Relaxed structures: amorphous Si65Ca35 oxynitride with 50% N

A learned potential made each cell by melting and quenching, and DFT then relaxed it at 0 K.

A cell of the glass, with its volume free (Ca15N28O29Si28), relaxed in r2SCAN+rVV10:
100
Lattice="10.8065 0 0 0 10.8065 0 0 0 10.8065" pbc="T T T"
O 6.99 8.146 0.037
Ca 1.091 6.661 0.132
O 7.883 10.553 0.192
Si 2.884 4.068 0.28
Si 4.648 1.535 0.366
N 9.487 6.913 0.373
Ca 8.725 1.748 0.52
O 1.27 4.294 0.586
N 3.12 2.373 0.732
N 3.869 5.333 0.8
N 9.332 4.157 0.966
O 2.327 8.489 1.01
O 4.62 0.075 1.052
O 5.787 2.468 1.098
Si 0.045 3.853 1.623
Si 9.275 5.756 1.71
Ca 8.636 8.793 1.893
N 1.63 0.068 2.135
Si 2.336 1.704 2.157
N 6.183 4.573 2.308
Si 4.541 5.223 2.308
O 9.667 0.291 2.445
N 0.667 2.425 2.424
Si 1.955 9.127 2.452
Si 6.432 2.854 2.597
O 10.799 5.301 2.557
N 7.922 2.136 2.659
O 0.426 8.591 2.724
N 8.209 6.501 2.815
O 3.564 4.135 3.045
Si 0.307 0.71 3.075
N 5.058 6.648 3.152
Ca 5.268 10.639 3.257
Si 8.268 0.696 3.391
Si 6.744 5.825 3.36
N 7.507 9.95 3.483
N 2.991 1.728 3.729
N 3.112 8.868 3.745
N 5.584 2.309 3.944
Si 3.802 7.348 4.124
Si 4.065 2.971 4.151
Ca 1.329 4.138 4.216
O 2.587 6.164 4.437
N 0.385 0.16 4.697
O 6.912 5.173 4.811
Ca 0.204 8.54 4.879
N 8.428 0.771 5.137
Ca 2.712 0.031 5.24
Si 7.729 9.923 5.237
O 10.44 2.446 5.612
N 3.792 3.883 5.567
Si 10.006 0.837 5.739
O 4.353 6.996 5.695
Ca 6.835 3.104 5.805
Si 3.467 5.526 5.78
Ca 8.56 6.219 5.811
O 6.207 9.816 5.752
N 0.159 4.971 6.044
N 8.964 8.948 6.118
Si 10.105 3.661 6.643
O 0.933 7.422 6.754
O 8.591 4.098 6.892
O 6.904 6.684 7.091
Ca 5.477 8.373 7.195
O 2.202 9.566 7.192
N 4.056 0.595 7.269
N 2.661 5.524 7.271
Si 0.94 5.809 7.255
N 9.946 0.334 7.426
O 6.638 1.515 7.644
Si 9.469 9.431 7.721
Ca 3.516 3.089 7.765
O 1.625 1.294 7.97
Si 1.498 8.314 8.028
Si 2.729 0.065 8.13
O 10.556 2.981 8.111
N 5.896 4.129 8.091
Si 6.273 5.777 8.232
Si 5.396 0.558 8.302
Si 0.027 1.395 8.459
O 0.112 8.992 8.593
O 0.241 5.767 8.701
Si 6.447 2.715 8.793
Si 3.346 6.084 8.782
N 4.942 6.56 8.926
N 8.451 8.753 8.978
N 5.836 9.915 9.02
N 2.42 7.491 9.15
Ca 9.37 4.484 9.437
O 7.578 5.968 9.445
N 5.092 1.819 9.525
O 2.949 4.505 9.48
O 2.749 10.369 9.635
O 7.663 2.988 9.783
Si 7.217 9.588 9.917
O 10.621 1.137 10.017
Si 8.282 7.366 10.064
Ca 4.197 8.736 10.525
Ca 0.864 10.119 10.743
Ca 6.124 4.682 10.805

A cell of the glass, with its volume free (Ca15N28O27Si27), relaxed in r2SCAN+rVV10:
97
Lattice="10.8163 0 0 0 10.8163 0 0 0 10.8163" pbc="T T T"
O 6.718 9.131 0.001
O 1.592 1.039 0.063
N 4.167 0.148 0.484
O 3.608 2.692 0.935
N 6.715 1.123 1.006
Si 6.984 2.84 0.977
N 9.48 5.139 1.026
Si 2.957 1.176 1.074
O 5.388 7.036 1.057
Si 4.205 4.196 1.235
Si 9.283 6.894 1.207
O 9.287 0.034 1.311
Si 6.343 8.293 1.306
Si 5.376 0.233 1.702
N 5.92 4.007 1.67
O 1.794 8.087 1.727
N 8.464 2.714 1.786
O 7.804 7.477 1.766
Si 8.186 1 1.945
Ca 1.105 5.283 1.982
Ca 0.245 0.724 2.442
O 3.256 4.8 2.396
N 5.624 9.437 2.416
Si 9.217 4.084 2.478
O 10.215 7.238 2.478
N 2.43 0.812 2.602
Ca 3.776 7.083 2.606
Si 0.794 8.057 3.01
O 10.674 3.589 3.085
N 5.118 1.188 3.194
Si 6.52 4.534 3.327
N 8.175 4.967 3.461
N 7.894 0.81 3.6
N 5.455 5.753 3.72
N 0.233 9.514 3.664
Si 3.518 0.841 3.891
N 1.421 6.799 4.009
Si 5.279 9.434 4.157
Si 6.434 1.705 4.269
Ca 8.24 7.262 4.251
N 6.274 3.333 4.523
Ca 3.891 3.999 4.49
O 4.706 7.954 4.589
O 6.874 9.293 4.682
N 3.995 10.316 4.85
O 2.952 1.992 4.932
Si 7.805 10.631 4.991
Si 5.38 6.531 5.172
Ca 0.567 3.19 5.31
Si 10.627 9.408 5.258
Si 0.495 6.504 5.387
O 10.27 7.795 5.631
O 10.344 5.228 5.695
N 6.8 0.922 5.793
N 9.163 10.093 5.835
O 2.205 4.313 6.005
Ca 7.915 4.432 5.986
O 3.995 6.111 6.007
N 6.768 6.541 6.084
O 1.03 10.006 6.237
Ca 3.248 8.615 6.357
O 1.506 6.767 6.713
Si 2.685 5.584 6.828
Ca 3.731 1.052 6.869
O 5.278 8.559 7.304
Si 6.97 1.267 7.497
Si 8.802 9.563 7.51
Si 6.471 7.429 7.574
N 7.909 2.737 7.663
N 8.001 8.152 7.938
Si 0.76 10.423 7.851
O 7.972 0.043 8.132
N 5.493 1.084 8.22
O 0.422 1.238 8.18
N 10.316 9.435 8.348
N 3.027 5.466 8.417
Ca 10.03 7.056 8.401
N 2.338 10.57 8.565
N 5.832 6.37 8.796
N 2.668 2.72 8.968
Si 8.422 3.318 9.101
O 9.072 4.929 9.14
Si 1.781 1.33 9.198
Ca 5.213 9.767 9.23
Si 4.237 6.319 9.371
Si 2.491 4.316 9.576
Ca 4.898 2.486 9.708
O 3.622 7.785 9.728
O 9.696 2.857 10.066
O 7.124 3.397 10.218
Ca 8.767 9.727 10.268
Si 10.214 4.416 10.384
N 1.018 4.725 10.369
N 3.969 4.9 10.522
O 9.608 7.568 10.622
Ca 6.859 5.761 10.655
Ca 2.367 9.233 10.681

A cell of the glass, with its volume free (Ca15N28O29Si28), relaxed in r2SCAN+rVV10:
100
Lattice="10.9637 0 0 0 10.9637 0 0 0 10.9637" pbc="T T T"
O 8.15 1.712 0.041
Si 3.983 0.444 0.06
O 3.854 2.088 0.085
O 0.891 9.062 0.099
Si 0.55 2.859 0.278
O 9.612 7.726 0.543
Ca 5.51 5.326 0.573
O 6.807 7.22 0.734
Si 3.172 3.393 0.825
O 7.476 4.195 0.758
O 1.039 6.389 0.845
N 9.932 3.019 0.912
Si 0.205 7.837 0.947
Ca 6.102 2.19 1.073
N 9.908 0.044 1.467
Si 9.147 1.5 1.458
N 1.705 2.939 1.48
O 3.62 10.7 1.551
Ca 1.169 10.573 1.839
O 4.365 3.723 1.951
Si 6.244 7.532 2.21
O 5.942 9.15 2.312
Ca 2.843 5.785 2.373
O 4.949 6.628 2.442
Ca 8.823 9.211 2.385
O 0.302 8.367 2.511
Ca 8.787 4.375 2.565
N 8.159 2.168 2.664
Si 4.873 10.362 2.667
N 5.695 0.812 3.05
O 7.578 7.183 3.24
Si 7.261 1.191 3.631
Ca 4.4 2.765 4.014
N 3.934 9.8 4.02
O 9.662 5.808 4.157
N 8.09 10.781 4.237
N 1.732 5.265 4.34
Ca 0.528 7.284 4.455
Si 8.193 6.352 4.589
N 7.125 5.005 4.849
O 3.452 7.197 4.84
O 6.679 2.223 4.927
O 6.014 8.428 5.009
Si 4.378 8.489 5.075
Ca 0.088 3.929 5.288
Si 2.98 5.62 5.37
O 1.751 10.52 5.389
Si 3.347 10.671 5.414
Si 9.257 10.825 5.422
O 3.974 1.167 5.625
N 4.279 4.54 5.559
Si 7.48 3.493 5.708
Ca 6.183 0.002 5.783
N 10.584 1.024 5.788
N 10.29 9.471 5.803
N 9.01 3.097 6.022
N 8.355 7.416 5.968
Si 5.757 5.177 6.067
Si 6.721 7.813 6.416
N 4.044 9.5 6.496
Si 0.525 10.677 6.47
Si 9.719 8.19 6.833
N 8.414 0.333 6.94
Si 9.495 1.782 6.906
O 2.475 6.018 6.909
N 5.659 6.635 6.864
O 0.194 7.357 6.866
N 6.49 3.918 7.054
N 10.946 4.809 7.438
N 6.616 9.158 7.466
Ca 4.381 2.473 7.56
Si 0.994 6.101 7.681
Si 4.981 9.535 7.957
Si 8.036 9.971 8.021
N 0.898 10.692 8.117
O 5.3 0.214 8.189
O 2.405 2.123 8.301
O 10.207 2.265 8.297
N 9.171 8.753 8.331
Si 6.912 3.92 8.734
Si 10.363 3.902 8.697
Ca 4.145 6.287 8.656
O 4.319 8.554 9.022
Si 1.684 0.943 9.054
N 1.562 6.59 9.186
Ca 2.051 8.87 9.17
N 6.301 2.448 9.279
N 8.672 4.134 9.307
O 6.181 5.246 9.377
O 7.706 10.79 9.377
Si 6.324 0.783 9.508
Ca 8.169 6.853 10.007
O 2.807 10.958 9.962
N 0.49 4.126 10.06
Ca 10.074 10.458 10.129
O 0.701 1.385 10.362
Si 1.554 5.461 10.429
Si 8.551 3.335 10.834
N 5.585 0.167 10.857
N 3.12 4.895 10.901

A cell of the glass, with its volume free (Ca15N28O27Si27), relaxed in r2SCAN+rVV10:
97
Lattice="10.7752 0 0 0 10.7752 0 0 0 10.7752" pbc="T T T"
O 6.645 10.155 0.019
Ca 4.515 0.473 0.179
Ca 0.979 2.104 0.16
N 5.703 5.18 0.224
N 9.823 8.421 0.224
N 3.284 4.486 0.252
N 7.753 7.051 0.347
O 5.501 2.472 0.359
Ca 1.964 8.514 0.824
O 0.467 10.588 0.768
O 3.925 7.203 0.963
Si 4.243 5.61 1.123
Si 7.039 5.685 1.104
Si 9.729 5.121 1.239
O 8.165 4.519 1.369
N 8.269 1.08 1.53
Si 8.727 7.963 1.545
Si 7.301 10.506 1.51
O 10.765 4.029 1.723
O 3.356 9.948 1.857
O 2.327 2.186 1.965
O 5.755 0.162 2.177
N 9.595 6.583 2.305
Ca 2.072 4.421 2.449
N 7.968 9.172 2.371
Ca 6.717 2.464 2.489
O 1.503 6.963 2.476
O 6.6 6.376 2.556
N 4.285 5.237 2.81
Ca 9.975 0.099 2.858
Si 4.428 10.385 2.972
Si 0.135 7.012 3.322
Ca 3.575 7.474 3.343
Si 2.356 1.709 3.482
Si 5.717 5.458 3.671
N 3.874 0.968 3.947
O 4.84 9.166 3.913
O 1.158 0.757 3.97
O 6.751 4.287 4.035
O 10.685 8.495 3.98
O 2.338 3.125 4.402
N 6.691 1.05 4.507
Ca 7.014 9.439 4.523
O 0.211 5.908 4.592
Ca 8.819 4.763 4.834
O 9.043 10.248 5.01
Si 5.103 1.212 5.141
O 5.388 6.422 5.068
N 2.676 6.746 5.335
Si 9.884 8.936 5.427
Ca 2.346 10.593 5.665
Si 7.202 1.811 5.937
Si 1.287 6.049 5.894
N 8.929 7.546 5.919
Si 2.636 3.423 6.007
Si 4.03 6.157 6.126
O 4.876 10.649 6.132
N 8.519 2.789 6.214
N 5.597 2.393 6.292
N 3.978 4.463 6.333
O 1.41 4.486 6.421
N 0.227 9.584 6.538
N 2.772 1.967 6.846
O 7.272 0.512 7.195
Ca 9.693 0.747 7.224
Si 9.682 6.769 7.238
Ca 6.753 6.916 7.24
Si 5.264 3.753 7.256
N 0.659 6.949 7.292
N 6.68 4.612 7.525
N 9.467 5.105 7.493
N 2.743 9.221 7.497
Si 5.792 10.591 7.515
Si 8.2 3.845 7.579
Si 1.074 8.624 7.599
N 4.253 6.766 7.721
Si 4.169 8.405 8.047
N 5.77 8.979 7.974
Si 3.573 1.786 8.338
O 4.962 0.777 8.55
O 8.918 7.491 8.553
N 4.37 3.325 8.774
Ca 2.51 5.019 8.818
N 8.817 3.163 9.018
Si 10.041 4.332 9.073
Si 2.469 10.051 9.056
O 0.748 3.73 9.235
N 0.985 9.192 9.291
O 9.586 0.091 9.391
N 2.587 0.9 9.455
O 3.715 9.071 9.713
Ca 7.787 1.41 10.064
Si 9.167 7.101 10.106
N 9.942 5.598 10.331
Si 10.464 9.877 10.301
Si 4.764 3.748 10.45
Ca 5.703 8.167 10.563

A cell of the glass, with its volume free (Ca14N28O28Si28), relaxed in r2SCAN+rVV10:
98
Lattice="10.8944 0 0 0 10.8944 0 0 0 10.8944" pbc="T T T"
Ca 6.524 8.516 0.036
O 7.859 10.408 0.016
O 4.057 0.991 0.147
O 10.42 9.671 0.798
Si 3.307 10.522 0.884
Si 0.321 0.325 0.981
Ca 6.331 0.974 1.087
Ca 8.725 4.782 1.057
O 7.775 7.26 1.282
Si 3.652 5.486 1.371
O 2.187 4.757 1.601
N 1.901 0.151 1.67
O 8.043 2.684 1.822
O 4.785 4.478 1.799
O 4.563 9.999 1.757
Ca 3.242 2.605 1.898
O 1.378 7.884 2.222
N 10.426 1.035 2.345
O 3.786 6.768 2.412
N 10.49 4.936 2.564
Si 8.825 1.605 2.733
Si 7.989 7.223 2.844
Si 1.17 4.595 2.925
N 7.54 0.481 3.043
Si 2.415 7.239 3.24
Ca 0.188 9.461 3.267
N 4.856 1.818 3.408
Ca 6.148 4.017 3.389
N 1.46 3.02 3.5
N 7.938 5.621 3.476
N 9.606 7.543 3.585
Si 9.682 5.784 3.707
Si 0.346 1.757 3.771
O 1.892 5.789 3.915
N 7.201 8.358 3.927
Ca 3.586 10.695 4.007
Si 7.442 10.071 4.101
Si 6.236 1.362 4.236
O 9.547 2.088 4.219
Ca 5.162 7.183 4.379
O 3.012 8.263 4.361
O 9.018 9.819 4.743
Si 8.741 8.197 4.934
N 0.877 0.647 4.951
N 7.132 2.572 4.986
N 6.192 10.688 5.093
Ca 3.32 3.496 5.213
N 5.019 4.993 5.336
O 10.124 5.637 5.265
Si 8.57 2.087 5.784
Ca 7.716 4.795 5.86
O 0.584 7.866 6.129
O 3.148 1.236 6.152
Si 1.446 1.431 6.376
O 1.271 3.151 6.428
N 9.336 3.344 6.499
Si 10.442 6.699 6.5
N 5.264 7.365 6.618
N 8.93 7.678 6.553
N 8.403 0.671 6.657
Ca 2.728 7.657 6.677
Si 6.855 0.047 6.751
Si 5.058 5.655 6.887
Ca 10.4 10.179 6.863
Si 10.752 3.751 7.182
O 5.607 0.932 7.327
Si 4.019 0.622 7.479
N 6.937 9.48 7.623
O 6.492 5.092 7.678
N 10.75 5.489 7.673
N 0.788 0.909 7.805
N 3.572 9.956 7.772
Si 5.86 8.178 7.94
N 3.836 5.565 8.114
Si 8.318 8.491 8.087
O 3.657 1.833 8.5
N 7.256 7.38 8.799
O 2.053 7.924 8.842
N 10.868 3.365 8.889
N 9.547 9.2 8.991
Si 7.156 5.689 9.082
Si 3.258 8.975 9.085
Si 0.401 1.714 9.232
Si 10.128 4.96 9.262
N 4.743 8.056 9.317
Ca 2.043 4.725 9.461
Si 4.449 6.32 9.507
N 8.508 4.94 9.631
Si 3.329 2.086 10.018
O 5.859 5.707 10.122
O 1.727 1.935 10.24
Si 9.388 10.221 10.346
N 10.416 0.765 10.37
O 0.111 5.689 10.411
O 3.671 3.518 10.55
O 2.831 9.578 10.552
O 3.415 6.198 10.798
Ca 0.828 7.818 10.8

A cell of the glass, with its volume free (Ca15N28O29Si28), relaxed in r2SCAN+rVV10:
100
Lattice="10.7788 0 0 0 10.7788 0 0 0 10.7788" pbc="T T T"
Ca 2.816 9.887 0.019
Si 6.828 2.312 0.542
O 7.494 7.497 0.702
Ca 9.956 7.199 0.819
N 8.585 2.279 0.86
N 6.137 3.801 0.942
O 1.257 5.716 0.881
O 1.476 0.675 0.994
Si 1.963 2.297 0.996
N 3.95 5.356 1.043
Si 2.738 6.513 1.165
Si 0.069 10.429 1.194
N 0.304 3.063 1.335
O 0.746 9.004 1.327
O 5.884 1.245 1.368
Si 4.7 4.08 1.877
Si 0.506 4.721 2.016
N 7.016 9.782 1.997
O 5.231 7.692 2.073
Si 6.907 8.114 2.118
N 4.036 10.087 2.094
Si 9.589 1.966 2.247
N 3.111 2.736 2.228
Si 5.652 10.712 2.31
N 10.13 0.388 2.477
N 9.885 5.407 2.612
N 2.675 7.371 2.644
Si 3.961 8.528 2.735
Ca 7.646 4.608 2.797
Ca 1.875 0.149 3.297
N 1.657 4.779 3.307
N 5.282 4.347 3.49
N 7.318 7.294 3.488
N 8.958 2.593 3.636
Si 2.247 3.2 3.69
Ca 8.438 10.582 3.925
O 5.89 0.332 3.993
Si 2.051 6.372 3.953
N 1.06 2.128 4.22
Si 10.138 5.545 4.309
O 4.161 8.658 4.378
Ca 5.282 6.636 4.585
N 0.529 6.779 4.634
Si 10.248 2.528 4.781
Si 8.128 7.514 4.933
O 3.233 3.403 5.015
Si 4.84 3.717 4.953
N 9.315 8.72 4.985
O 3.091 6.195 5.14
N 1.466 9.385 5.062
O 3.503 0.257 5.179
N 8.655 5.879 5.177
Si 0.141 8.318 5.349
Si 5.068 0.722 5.353
N 10.385 4.139 5.433
Si 3.101 9.34 5.492
O 5.43 2.303 5.584
O 9.816 1.396 5.894
O 5.228 4.842 6.113
O 6.882 7.727 6.106
Si 9.072 4.762 6.427
Ca 1.13 0.618 6.503
Ca 1.796 4.67 6.47
O 5.595 0.115 6.807
O 0.189 8.062 7.02
N 3.563 9.015 7.024
O 8.016 3.721 7.065
Ca 7.889 1.512 7.156
O 2.033 2.405 7.567
Si 4.912 5.329 7.641
N 9.769 5.651 7.668
Si 6.942 7.77 7.776
O 3.457 5.986 7.879
Si 4.771 9.749 7.913
Si 9.903 7.347 8.087
O 6.22 6.223 8.161
O 8.916 0.141 8.429
Ca 2.06 7.933 8.399
N 8.433 7.998 8.438
O 4.987 4.094 8.67
N 5.909 8.775 8.653
O 0.908 10.484 8.663
O 1.051 4.353 8.838
Ca 4.517 1.95 9.002
Si 1.349 2.673 8.997
O 4.098 10.614 9.122
Si 10.301 0.336 9.192
Ca 7.329 4.334 9.179
Si 10.504 5.333 9.178
N 10.596 2.045 9.49
N 0.126 6.971 9.451
O 6.755 2.022 9.696
Ca 3.065 4.827 9.802
Ca 7.697 9.697 10.019
N 2.527 2.597 10.225
N 9.474 4.586 10.274
Ca 5.426 7.021 10.555
O 3.049 7.509 10.649
O 9.902 10.407 10.646
Si 9.842 3.031 10.72
